Relaxed structures from a DFT study of these cases:
- MoO2Br2 adsorbed on AlN(0001), with NH2 on three in four of the top Al atoms and NH3 on the rest
- the reaction N-H* + MoO2Br2 → N-MoO2Br* + HBr on AlN(0001), with NH2 on three in four of the top Al atoms and NH3 on the rest
- the reaction N-H* + MoO2Br2 → N-MoOBr2(OH)* on AlN(0001), with NH2 on three in four of the top Al atoms and NH3 on the rest
- the reaction MoO2Br2 → MoO2Br2* (in which the surface's N-H bond parts) on AlN(0001), with NH2 on three in four of the top Al atoms and NH3 on the rest

They can include metastable forms and reference structures, such as a clean host or a free molecule. Learned potentials proposed many of the starting structures, and made any amorphous part.

A slab (Al48H36N60), relaxed in r2SCAN+rVV10 with the first 57 atoms held:
144
Lattice="10.7517 0 0 -5.3759 9.3113 0 0 0 30" pbc="T T F"
H 1.787 0.009 6
H -0.886 1.552 6
H 1.786 3.095 6
H 7.163 3.113 6
H 4.49 4.656 6
H 1.787 6.216 6
H 7.163 6.199 6
H -0.885 7.759 6
H 1.787 9.303 6
N 7.169 0.002 7.022
N 4.48 1.552 7.023
N 9.854 1.552 7.022
N 1.793 3.106 7.022
N 7.169 3.103 7.022
N -0.896 4.656 7.023
N 4.478 4.656 7.022
N -3.583 6.209 7.023
N 1.793 6.206 7.022
N -0.897 7.76 7.023
N 4.48 7.759 7.023
N -3.583 9.31 7.023
Al 3.621 0.063 7.587
Al 0.896 1.552 7.617
Al 6.199 1.552 7.587
Al 3.62 3.041 7.587
Al -1.755 3.167 7.587
Al 0.823 4.656 7.587
Al 6.272 4.656 7.617
Al -1.755 6.144 7.587
Al 3.62 6.271 7.587
Al 0.896 7.76 7.617
Al 6.199 7.759 7.587
Al 3.621 9.248 7.587
N 3.584 0 9.482
N 8.96 0 9.482
N 0.896 1.552 9.482
N 6.272 1.552 9.482
N -1.792 3.104 9.482
N 3.584 3.104 9.482
N 0.896 4.656 9.482
N 6.272 4.656 9.482
N -1.792 6.207 9.482
N 3.584 6.207 9.482
N -4.48 7.759 9.482
N 0.896 7.759 9.482
Al 1.792 0 10.07
Al 7.168 0 10.07
Al -0.896 1.552 10.07
Al 4.48 1.552 10.07
Al 1.792 3.104 10.07
Al 7.168 3.104 10.07
Al -0.896 4.656 10.07
Al 4.48 4.656 10.07
Al -3.584 6.207 10.07
Al 1.792 6.207 10.07
Al -0.896 7.759 10.07
Al 4.48 7.759 10.07
N 4.482 4.654 11.946
N 7.169 6.202 11.95
N 1.793 9.308 11.949
N 1.79 0 11.952
N -0.889 1.557 11.952
N 4.477 1.55 11.95
N 1.792 3.099 11.95
N 7.168 3.105 11.958
N -0.897 4.66 11.952
N 1.785 6.21 11.953
N -0.897 7.762 11.952
N 4.482 7.762 11.958
Al 3.583 6.202 12.543
Al 3.58 0.003 12.578
Al 8.961 0.011 12.561
Al 6.265 1.545 12.559
Al 0.902 1.55 12.584
Al -1.783 3.109 12.567
Al 3.584 3.101 12.574
Al 0.891 4.646 12.563
Al 6.269 4.659 12.568
Al -1.791 6.21 12.58
Al -4.469 7.755 12.565
Al 0.888 7.765 12.567
N 8.967 0.012 14.447
N 6.268 1.539 14.436
N 3.59 3.11 14.449
N 0.895 4.652 14.443
N 6.267 4.651 14.447
N 3.577 6.206 14.425
N 0.894 7.763 14.449
N 3.574 0.006 14.458
N 0.906 1.549 14.46
N -1.786 3.113 14.453
N -1.792 6.218 14.46
N 6.274 7.739 14.45
Al 7.166 3.091 14.974
Al 1.784 6.202 14.962
Al 4.478 7.762 14.953
Al 7.171 0.001 15.068
Al -0.884 1.565 15.083
Al 4.472 1.558 15.084
Al 1.803 3.103 15.09
Al -0.896 4.663 15.091
Al 4.483 4.656 15.071
Al 7.177 6.188 15.09
Al -0.9 7.776 15.081
Al -3.594 9.306 15.086
N 9.747 1.638 16.941
N 4.568 1.663 16.937
N 7.15 3.061 16.906
N 1.848 3.281 16.927
N -0.776 4.757 16.942
N 4.416 4.83 16.93
N 7.195 6.025 16.939
N 1.798 6.275 16.911
N -0.843 7.75 16.931
N 4.446 7.717 16.895
N -3.797 9.153 16.93
N 1.912 9.232 16.931
H 8.054 0.529 17.233
H 7.965 2.531 17.245
H 6.272 2.589 17.203
H 7.195 4.05 17.211
H 3.621 4.263 17.248
H -0.93 5.732 17.212
H 4.461 6.711 17.171
H 1.808 7.271 17.193
H 5.287 8.228 17.215
H -0.56 2.491 17.265
H 1.011 3.758 17.263
H 0.967 5.799 17.279
H 2.619 5.801 17.291
H 3.61 8.167 17.277
H -3.493 8.251 17.282
H 6.469 0.302 17.394
H 4.413 0.787 17.419
H -0.424 0.918 17.365
H 3.963 2.35 17.365
H -2.716 6.302 17.427
H -0.003 8.011 17.426
H -1.614 8.198 17.406
H 1.96 0.548 17.544
H 1.951 2.454 17.497
H -1.387 4.211 17.532
H 5.215 4.531 17.471
H 6.403 6.241 17.525

A slab (Al48Br2H36MoN60O2), relaxed in r2SCAN+rVV10 with the first 57 atoms held:
149
Lattice="10.7517 0 0 -5.3759 9.3113 0 0 0 30" pbc="T T F"
H 1.787 0.009 6
H -0.886 1.552 6
H 1.786 3.095 6
H 7.163 3.113 6
H 4.49 4.656 6
H 1.787 6.216 6
H 7.163 6.199 6
H -0.885 7.759 6
H 1.787 9.303 6
N 7.169 0.002 7.022
N 4.48 1.552 7.023
N 9.854 1.552 7.022
N 1.793 3.106 7.022
N 7.169 3.103 7.022
N -0.896 4.656 7.023
N 4.478 4.656 7.022
N -3.583 6.209 7.023
N 1.793 6.206 7.022
N -0.897 7.76 7.023
N 4.48 7.759 7.023
N -3.583 9.31 7.023
Al 3.621 0.063 7.587
Al 0.896 1.552 7.617
Al 6.199 1.552 7.587
Al 3.62 3.04 7.587
Al -1.755 3.167 7.587
Al 0.823 4.656 7.587
Al 6.272 4.656 7.617
Al -1.755 6.144 7.587
Al 3.62 6.271 7.587
Al 0.896 7.76 7.617
Al 6.199 7.759 7.587
Al 3.621 9.248 7.587
N 3.584 0 9.482
N 8.96 0 9.482
N 0.896 1.552 9.482
N 6.272 1.552 9.482
N -1.792 3.104 9.482
N 3.584 3.104 9.482
N 0.896 4.656 9.482
N 6.272 4.656 9.482
N -1.792 6.208 9.482
N 3.584 6.208 9.482
N -4.48 7.759 9.482
N 0.896 7.759 9.482
Al 1.792 0 10.07
Al 7.168 0 10.07
Al -0.896 1.552 10.07
Al 4.48 1.552 10.07
Al 1.792 3.104 10.07
Al 7.168 3.104 10.07
Al -0.896 4.656 10.07
Al 4.48 4.656 10.07
Al -3.584 6.208 10.07
Al 1.792 6.208 10.07
Al -0.896 7.759 10.07
Al 4.48 7.759 10.07
N 1.795 0 11.943
N 1.791 3.103 11.944
N -0.901 4.656 11.948
N 4.484 4.655 11.943
N 7.169 6.203 11.946
N 1.792 9.31 11.949
N -0.895 1.549 11.957
N 4.487 1.552 11.961
N 7.162 3.101 11.957
N 1.783 6.214 11.957
N -0.89 7.759 11.955
N 4.48 7.764 11.958
Al 3.584 6.202 12.542
Al 8.948 0.001 12.57
Al 0.905 1.55 12.559
Al 6.281 1.543 12.585
Al 3.584 3.108 12.561
Al 8.955 3.109 12.563
Al 0.884 4.649 12.561
Al 6.271 4.658 12.578
Al -1.793 6.207 12.577
Al -4.468 7.757 12.56
Al 0.895 7.775 12.584
Al -1.791 9.308 12.565
N 3.586 0.002 14.443
N 0.906 1.548 14.427
N 3.582 3.109 14.439
N 8.955 3.098 14.44
N 0.884 4.651 14.441
N 6.266 4.661 14.448
N 3.58 6.207 14.417
N -4.47 7.758 14.437
N 8.948 0.001 14.472
N 6.284 1.522 14.484
N -1.792 6.209 14.452
N 0.91 7.781 14.473
Al -0.882 1.561 14.979
Al 4.472 1.551 14.994
Al 1.792 6.202 14.955
Al 4.494 7.753 14.961
Al 1.797 0.002 15.078
Al 1.791 3.1 15.066
Al 7.161 3.108 15.068
Al -0.911 4.654 15.087
Al 4.483 4.661 15.076
Al -3.577 6.205 15.092
Al -0.901 7.756 15.085
Al 1.797 9.304 15.174
N -0.802 1.509 16.9
N 4.507 1.783 16.905
N 1.755 3.216 16.913
N 6.98 3.165 16.882
N -0.91 4.458 16.93
N 4.416 4.862 16.92
N 1.665 6.137 16.863
N -3.52 6.301 16.926
N 4.499 7.645 16.872
N -0.753 7.65 16.904
N -3.726 9.272 16.917
H 5.404 2.325 17.061
H 0.728 6.551 17.089
H 4.475 6.609 17.113
N 1.926 9.25 17.114
H 0.031 0.947 17.176
H 3.767 2.405 17.223
H 0.832 3.572 17.185
H 7 4.116 17.232
H 1.699 5.169 17.201
H -3.537 8.311 17.218
H 9.131 1.089 17.339
H -0.702 2.458 17.274
H -1.79 4.084 17.269
H 3.552 4.515 17.329
H 3.699 8.11 17.304
H 5.318 8.079 17.305
H 5.158 4.405 17.433
H -2.699 5.933 17.386
H -1.599 7.551 17.45
H -0.185 8.331 17.388
H 2.227 0.536 17.516
H 1.894 2.417 17.516
H -0.694 5.256 17.516
H 6.444 6.153 17.54
H 2.31 6.652 17.452
H 4.552 0.992 17.551
H 7.41 2.593 17.6
Mo 7.113 0.101 18.87
O 5.458 0.446 19.131
O 7.726 1.887 19.293
H 8.59 1.87 19.731
Br 1.454 7.123 19.87
Br 4.219 9.024 19.877

A slab (Al48BrH35MoN60O2), relaxed in r2SCAN+rVV10 with the first 57 atoms held:
147
Lattice="10.7517 0 0 -5.3759 9.3113 0 0 0 30" pbc="T T F"
H 1.787 0.009 6
H -0.886 1.552 6
H 1.786 3.095 6
H 7.163 3.113 6
H 4.49 4.656 6
H 1.787 6.216 6
H 7.163 6.199 6
H -0.885 7.759 6
H 1.787 9.303 6
N 7.169 0.002 7.022
N 4.48 1.552 7.023
N 9.854 1.552 7.022
N 1.793 3.106 7.022
N 7.169 3.103 7.022
N -0.896 4.656 7.023
N 4.478 4.656 7.022
N -3.583 6.209 7.023
N 1.793 6.206 7.022
N -0.897 7.76 7.023
N 4.48 7.759 7.023
N -3.583 9.31 7.023
Al 3.621 0.063 7.587
Al 0.896 1.552 7.617
Al 6.199 1.552 7.587
Al 3.62 3.04 7.587
Al -1.755 3.167 7.587
Al 0.823 4.656 7.587
Al 6.272 4.656 7.617
Al -1.755 6.144 7.587
Al 3.62 6.271 7.587
Al 0.896 7.76 7.617
Al 6.199 7.759 7.587
Al 3.621 9.248 7.587
N 3.584 0 9.482
N 8.96 0 9.482
N 0.896 1.552 9.482
N 6.272 1.552 9.482
N -1.792 3.104 9.482
N 3.584 3.104 9.482
N 0.896 4.656 9.482
N 6.272 4.656 9.482
N -1.792 6.208 9.482
N 3.584 6.208 9.482
N -4.48 7.759 9.482
N 0.896 7.759 9.482
Al 1.792 0 10.07
Al 7.168 0 10.07
Al -0.896 1.552 10.07
Al 4.48 1.552 10.07
Al 1.792 3.104 10.07
Al 7.168 3.104 10.07
Al -0.896 4.656 10.07
Al 4.48 4.656 10.07
Al -3.584 6.208 10.07
Al 1.792 6.208 10.07
Al -0.896 7.759 10.07
Al 4.48 7.759 10.07
N 1.789 0.008 11.941
N 1.788 3.104 11.949
N 4.483 4.653 11.949
N 7.161 6.201 11.942
N -0.887 7.758 11.946
N -0.895 1.548 11.955
N 4.484 1.555 11.958
N 7.166 3.103 11.955
N -0.894 4.653 11.954
N 1.793 6.215 11.953
N 4.476 7.763 11.961
N 1.789 9.309 11.955
Al -1.798 6.21 12.545
Al -4.473 7.762 12.55
Al -1.795 9.308 12.546
Al 8.951 0.005 12.578
Al 6.278 1.549 12.577
Al 0.897 1.556 12.58
Al 3.577 3.109 12.566
Al 8.959 3.099 12.565
Al 0.903 4.661 12.566
Al 6.27 4.652 12.58
Al 3.587 6.199 12.568
Al 0.9 7.761 12.586
N -1.788 3.103 14.448
N 3.57 3.102 14.447
N 0.901 4.676 14.448
N -1.802 6.213 14.412
N 3.601 6.194 14.449
N -4.465 7.765 14.421
N -1.797 9.305 14.415
N 6.279 1.541 14.473
N 0.899 1.559 14.455
N 6.272 4.648 14.457
N 0.899 7.761 14.474
N 3.567 9.31 14.476
Al 4.469 1.544 14.971
Al -0.899 4.67 14.968
Al -0.908 7.761 15.038
Al 4.498 7.754 14.972
Al 1.796 0.005 15.059
Al -0.887 1.553 15.089
Al 1.774 3.114 15.086
Al 7.178 3.112 15.085
Al 4.489 4.633 15.09
Al 1.813 6.22 15.09
Al 7.165 6.207 15.056
Al 1.786 9.289 15.122
N 1.883 0.108 16.913
N -0.801 1.482 16.915
N 4.355 1.491 16.895
N 7.259 3.056 16.929
N 1.615 3.208 16.924
N 4.553 4.454 16.927
N -0.91 4.8 16.9
N 7.059 6.207 16.911
N 2.007 6.346 16.912
N -0.893 7.662 16.872
N 4.614 7.772 16.888
N 7.168 0.204 17.045
H 7.136 1.272 17.037
H 3.425 1.06 17.133
H -0.867 5.818 17.14
H 1.041 0.576 17.246
H 5.434 7.201 17.177
H 4.744 8.737 17.208
H 5.076 0.908 17.306
H 4.457 2.435 17.275
H -0.12 4.272 17.282
H -1.781 4.428 17.272
H 7.038 5.251 17.253
H 2.758 5.795 17.307
H 3.741 7.409 17.277
H -0.002 7.818 17.316
H -0.197 2.139 17.393
H 1.818 4.099 17.356
H 3.72 4.183 17.43
H -2.91 6.638 17.39
H -1.557 8.181 17.429
H -3.474 8.544 17.422
H 9.204 1.189 17.521
H 1.913 2.466 17.542
H 8.084 2.826 17.461
H 6.485 3.29 17.536
H 5.091 5.082 17.508
H 1.298 6.455 17.623
Mo 1.683 9.211 18.908
O 0.783 7.812 19.276
O 6.262 1.273 19.509
Br 3.866 9.074 19.995

A slab (Al48Br2H36MoN60O2), relaxed in r2SCAN+rVV10 with the first 57 atoms held:
149
Lattice="10.7517 0 0 -5.3759 9.3113 0 0 0 30" pbc="T T F"
H 1.787 0.009 6
H -0.886 1.552 6
H 1.786 3.095 6
H 7.163 3.113 6
H 4.49 4.656 6
H 1.787 6.216 6
H 7.163 6.199 6
H -0.885 7.759 6
H 1.787 9.303 6
N 7.169 0.002 7.022
N 4.48 1.552 7.023
N 9.854 1.552 7.022
N 1.793 3.106 7.022
N 7.169 3.103 7.022
N -0.896 4.656 7.023
N 4.478 4.656 7.022
N -3.583 6.209 7.023
N 1.793 6.206 7.022
N -0.897 7.76 7.023
N 4.48 7.759 7.023
N -3.583 9.31 7.023
Al 3.621 0.063 7.587
Al 0.896 1.552 7.617
Al 6.199 1.552 7.587
Al 3.62 3.041 7.587
Al -1.755 3.167 7.587
Al 0.823 4.656 7.587
Al 6.272 4.656 7.617
Al -1.755 6.144 7.587
Al 3.62 6.271 7.587
Al 0.896 7.76 7.617
Al 6.199 7.759 7.587
Al 3.621 9.248 7.587
N 3.584 0 9.482
N 8.96 0 9.482
N 0.896 1.552 9.482
N 6.272 1.552 9.482
N -1.792 3.104 9.482
N 3.584 3.104 9.482
N 0.896 4.656 9.482
N 6.272 4.656 9.482
N -1.792 6.207 9.482
N 3.584 6.207 9.482
N -4.48 7.759 9.482
N 0.896 7.759 9.482
Al 1.792 0 10.07
Al 7.168 0 10.07
Al -0.896 1.552 10.07
Al 4.48 1.552 10.07
Al 1.792 3.104 10.07
Al 7.168 3.104 10.07
Al -0.896 4.656 10.07
Al 4.48 4.656 10.07
Al -3.584 6.207 10.07
Al 1.792 6.207 10.07
Al -0.896 7.759 10.07
Al 4.48 7.759 10.07
N 1.793 3.098 11.939
N -0.898 4.659 11.95
N 4.486 4.653 11.947
N 7.164 6.198 11.947
N -3.588 9.309 11.943
N 7.163 0.001 11.956
N -0.896 1.554 11.956
N 4.489 1.554 11.959
N 7.168 3.102 11.964
N 1.787 6.217 11.951
N -0.893 7.761 11.95
N 4.479 7.761 11.958
Al 0.897 4.651 12.549
Al 3.583 6.198 12.548
Al 3.58 0.001 12.558
Al 8.95 0.002 12.565
Al 0.903 1.549 12.56
Al 6.277 1.548 12.591
Al -1.788 3.113 12.57
Al 3.581 3.106 12.564
Al 6.272 4.654 12.585
Al -1.797 6.212 12.573
Al -4.472 7.752 12.56
Al 0.89 7.769 12.585
N 3.57 0.017 14.424
N 0.901 1.547 14.429
N 3.574 3.106 14.44
N 0.91 4.653 14.414
N -1.806 6.223 14.443
N 3.584 6.192 14.427
N 6.273 7.742 14.441
N 8.955 0 14.455
N 6.284 1.547 14.505
N -1.778 3.114 14.463
N 6.274 4.642 14.469
N 0.894 7.771 14.474
Al -0.879 1.562 14.999
Al 4.469 1.56 15.017
Al 1.79 6.203 14.984
Al 4.482 7.746 14.955
Al 1.774 3.102 15.068
Al 7.191 3.104 15.061
Al 4.482 4.635 15.082
Al -0.877 4.69 15.072
Al -3.577 6.2 15.102
Al -0.914 7.778 15.079
Al -3.592 9.307 15.059
Al 1.797 9.298 15.165
N 9.867 1.378 16.895
N 4.297 1.475 16.925
N 1.776 3.004 16.912
N 4.363 4.664 16.933
N -0.748 4.933 16.859
N 1.719 6.14 16.907
N 7.111 6.168 16.95
N 4.386 7.601 16.879
N -0.993 7.967 16.884
N -3.831 9.2 16.894
N 7.283 3.249 16.99
N 1.952 9.251 17.015
H 4.204 0.436 17.091
H -0.079 0.749 17.107
H 9.006 0.868 17.145
H 0.805 5.602 17.075
H 4.335 6.597 17.145
H 3.436 1.986 17.185
H 7.056 4.246 17.154
H -1.09 5.822 17.199
H 3.527 8.064 17.209
H -3.68 8.23 17.169
H 1.31 2.209 17.326
H 3.654 4.027 17.294
H -1.871 7.778 17.345
H 2.504 5.667 17.356
H 1.608 7.051 17.355
H 5.159 8.054 17.367
H 8.197 3.176 17.473
H 1.441 3.768 17.483
H 5.16 4.56 17.542
H -2.852 5.959 17.545
H 6.308 6.284 17.547
H 2.058 0.439 17.569
H 5.018 1.764 17.594
H -0.835 2.135 17.622
H 6.693 2.683 17.617
H -0.279 7.808 17.585
H -0.775 4.286 17.653
Mo 7.006 0.075 18.789
O 6.196 1.598 19.03
O 0.588 8.084 19.195
Br -1.197 3.19 19.491
Br 3.701 8.889 19.991

A slab (Al48H36N60), relaxed in r2SCAN+rVV10 with the first 57 atoms held:
144
Lattice="10.7517 0 0 -5.3759 9.3113 0 0 0 30" pbc="T T F"
H 1.787 0.009 6
H -0.886 1.552 6
H 1.786 3.095 6
H 7.163 3.113 6
H 4.49 4.656 6
H 1.787 6.216 6
H 7.163 6.199 6
H -0.885 7.759 6
H 1.787 9.303 6
N 7.169 0.002 7.022
N 4.48 1.552 7.023
N 9.854 1.552 7.022
N 1.793 3.106 7.022
N 7.169 3.103 7.022
N -0.896 4.656 7.023
N 4.478 4.656 7.022
N -3.583 6.209 7.023
N 1.793 6.206 7.022
N -0.897 7.76 7.023
N 4.48 7.759 7.023
N -3.583 9.31 7.023
Al 3.621 0.063 7.587
Al 0.896 1.552 7.617
Al 6.199 1.552 7.587
Al 3.62 3.041 7.587
Al -1.755 3.167 7.587
Al 0.823 4.656 7.587
Al 6.272 4.656 7.617
Al -1.755 6.144 7.587
Al 3.62 6.271 7.587
Al 0.896 7.76 7.617
Al 6.199 7.759 7.587
Al 3.621 9.248 7.587
N 3.584 0 9.482
N 8.96 0 9.482
N 0.896 1.552 9.482
N 6.272 1.552 9.482
N -1.792 3.104 9.482
N 3.584 3.104 9.482
N 0.896 4.656 9.482
N 6.272 4.656 9.482
N -1.792 6.207 9.482
N 3.584 6.207 9.482
N -4.48 7.759 9.482
N 0.896 7.759 9.482
Al 1.792 0 10.07
Al 7.168 0 10.07
Al -0.896 1.552 10.07
Al 4.48 1.552 10.07
Al 1.792 3.104 10.07
Al 7.168 3.104 10.07
Al -0.896 4.656 10.07
Al 4.48 4.656 10.07
Al -3.584 6.207 10.07
Al 1.792 6.207 10.07
Al -0.896 7.759 10.07
Al 4.48 7.759 10.07
N 1.785 0.003 11.947
N 1.788 3.099 11.947
N -0.895 4.657 11.948
N 4.481 4.655 11.949
N -3.585 6.208 11.949
N -0.89 7.756 11.947
N 4.481 1.549 11.957
N -0.893 1.551 11.951
N 7.168 3.109 11.959
N 1.793 6.212 11.958
N 4.478 7.758 11.955
N 1.793 9.31 11.955
Al 8.965 0 12.578
Al 6.277 1.55 12.557
Al 0.893 1.552 12.58
Al -1.78 3.106 12.564
Al 3.577 3.106 12.56
Al 0.894 4.651 12.56
Al 6.268 4.666 12.566
Al -1.792 6.206 12.572
Al 3.591 6.206 12.572
Al 0.894 7.764 12.575
Al 6.269 7.76 12.572
Al -1.801 9.3 12.551
N -1.785 3.109 14.447
N 3.579 3.093 14.439
N 0.899 4.656 14.437
N 6.269 4.667 14.442
N -1.791 6.208 14.447
N 6.268 7.759 14.45
N -1.804 9.298 14.423
N 8.964 0.001 14.459
N 0.89 1.557 14.457
N 6.273 1.559 14.457
N 3.59 6.19 14.462
N 0.9 7.767 14.46
Al 4.465 1.533 14.958
Al 7.172 3.123 14.975
Al 1.794 6.206 14.978
Al 1.782 0.002 15.06
Al 7.175 0.007 15.086
Al 9.852 1.552 15.089
Al 1.789 3.107 15.079
Al 4.49 4.629 15.088
Al -0.892 4.662 15.082
Al -3.576 6.216 15.074
Al -0.904 7.756 15.08
Al 4.48 7.754 15.083
N 1.854 0.106 16.926
N 4.413 1.452 16.9
N 9.718 1.642 16.948
N 1.844 3.24 16.92
N 7.276 3.23 16.911
N 4.543 4.415 16.922
N -0.778 4.744 16.926
N 7.178 6.103 16.932
N 1.717 6.179 16.926
N -0.853 7.726 16.924
N 4.334 7.69 16.929
N 1.746 9.304 16.95
H 7.346 4.258 17.121
H 3.507 0.994 17.152
H 8.134 2.712 17.194
H 0.843 5.677 17.177
H 2.569 8.767 17.245
H 1.051 0.606 17.29
H 5.173 0.879 17.269
H 4.454 2.415 17.254
H 1.025 3.702 17.305
H 2.493 5.642 17.304
H -1.039 5.655 17.296
H 4.305 6.758 17.324
H -0.013 8.174 17.283
H 9.523 0.781 17.441
H 7.27 0.887 17.398
H -0.263 2.104 17.417
H 6.456 2.909 17.409
H 3.666 4.165 17.375
H -2.735 6.419 17.4
H 6.39 6.562 17.373
H 1.71 7.102 17.352
H -1.624 8.163 17.409
H -3.537 8.508 17.376
H 2.023 2.412 17.471
H -1.132 4.021 17.532
H 5.184 4.881 17.546
H 4.995 8.225 17.477

A slab (Al48Br2H36MoN60O2), relaxed in r2SCAN+rVV10 with the first 57 atoms held:
149
Lattice="10.7517 0 0 -5.3759 9.3113 0 0 0 30" pbc="T T F"
H 1.787 0.009 6
H -0.886 1.552 6
H 1.786 3.095 6
H 7.163 3.113 6
H 4.49 4.656 6
H 1.787 6.216 6
H 7.163 6.199 6
H -0.885 7.759 6
H 1.787 9.303 6
N 7.169 0.002 7.022
N 4.48 1.552 7.023
N 9.854 1.552 7.022
N 1.793 3.106 7.022
N 7.169 3.103 7.022
N -0.896 4.656 7.023
N 4.478 4.656 7.022
N -3.583 6.209 7.023
N 1.793 6.206 7.022
N -0.897 7.76 7.023
N 4.48 7.759 7.023
N -3.583 9.31 7.023
Al 3.621 0.063 7.587
Al 0.896 1.552 7.617
Al 6.199 1.552 7.587
Al 3.62 3.04 7.587
Al -1.755 3.167 7.587
Al 0.823 4.656 7.587
Al 6.272 4.656 7.617
Al -1.755 6.144 7.587
Al 3.62 6.271 7.587
Al 0.896 7.76 7.617
Al 6.199 7.759 7.587
Al 3.621 9.248 7.587
N 3.584 0 9.482
N 8.96 0 9.482
N 0.896 1.552 9.482
N 6.272 1.552 9.482
N -1.792 3.104 9.482
N 3.584 3.104 9.482
N 0.896 4.656 9.482
N 6.272 4.656 9.482
N -1.792 6.208 9.482
N 3.584 6.208 9.482
N -4.48 7.759 9.482
N 0.896 7.759 9.482
Al 1.792 0 10.07
Al 7.168 0 10.07
Al -0.896 1.552 10.07
Al 4.48 1.552 10.07
Al 1.792 3.104 10.07
Al 7.168 3.104 10.07
Al -0.896 4.656 10.07
Al 4.48 4.656 10.07
Al -3.584 6.208 10.07
Al 1.792 6.208 10.07
Al -0.896 7.759 10.07
Al 4.48 7.759 10.07
N 1.792 0.004 11.945
N 7.167 0.001 11.949
N 1.789 3.099 11.943
N 4.487 4.659 11.948
N 7.163 6.202 11.949
N 9.858 1.546 11.954
N 4.485 1.553 11.958
N 7.164 3.105 11.955
N -0.902 4.652 11.951
N 1.789 6.214 11.953
N -0.89 7.758 11.951
N 4.481 7.765 11.961
Al 0.893 4.649 12.541
Al 8.95 0.004 12.58
Al 0.897 1.548 12.578
Al 6.281 1.55 12.58
Al 3.582 3.111 12.555
Al 8.955 3.093 12.566
Al 6.274 4.654 12.593
Al -1.799 6.208 12.557
Al 3.589 6.205 12.55
Al -4.47 7.762 12.567
Al 0.897 7.773 12.575
Al -1.794 9.31 12.56
N 3.58 3.118 14.427
N 8.963 3.09 14.445
N 0.89 4.654 14.418
N -1.798 6.203 14.433
N 3.579 6.208 14.436
N -4.467 7.766 14.445
N -1.785 9.31 14.435
N 6.286 1.542 14.472
N 0.901 1.551 14.45
N 6.272 4.652 14.476
N 0.904 7.769 14.461
N 3.563 9.306 14.473
Al 4.48 1.559 14.978
Al -0.905 4.651 14.972
Al 1.791 6.202 14.969
Al 4.487 7.755 14.984
Al 1.806 0.01 15.097
Al -0.882 1.54 15.084
Al 1.791 3.101 15.057
Al 7.179 3.107 15.102
Al 4.477 4.658 15.084
Al -3.584 6.211 15.097
Al -0.904 7.754 15.051
Al 1.784 9.299 15.144
N 1.976 0.094 16.925
N -0.787 1.39 16.901
N 4.363 1.702 16.875
N 1.692 3.183 16.916
N 7.293 3.162 16.94
N -0.92 4.579 16.913
N 4.489 4.603 16.929
N 1.581 6.094 16.869
N 7.093 6.227 16.935
N -0.821 7.585 16.874
N 4.66 7.778 16.883
H 0.657 6.576 17.03
N 7.072 0.102 17.055
H 7.011 1.137 17.109
H 3.434 1.338 17.143
H 4.411 2.713 17.127
H 5.467 7.173 17.114
H 4.888 8.758 17.113
H -0.122 4.014 17.243
H -1.81 4.139 17.189
H 1.479 5.117 17.163
H 1.6 2.239 17.281
H 5.33 5.026 17.307
H -0.879 5.499 17.349
H 2.524 3.52 17.386
H -1.623 7.239 17.38
H -2.681 8.879 17.401
H 9.185 1.077 17.46
H 5.032 1.238 17.488
H -0.235 1.987 17.498
H 7.98 2.626 17.455
H 3.744 4.984 17.497
H 7.285 5.383 17.459
H -3.451 7.034 17.503
H 3.907 7.533 17.535
H -0.375 8.279 17.458
H 1.201 0.239 17.554
H 6.507 3.294 17.565
H 2.189 6.546 17.57
O 2.79 7.492 18.813
Mo 1.968 9.021 18.945
O 8.578 0.727 19.5
Br 5.709 1.647 19.765
Br 0.191 7.623 20.17
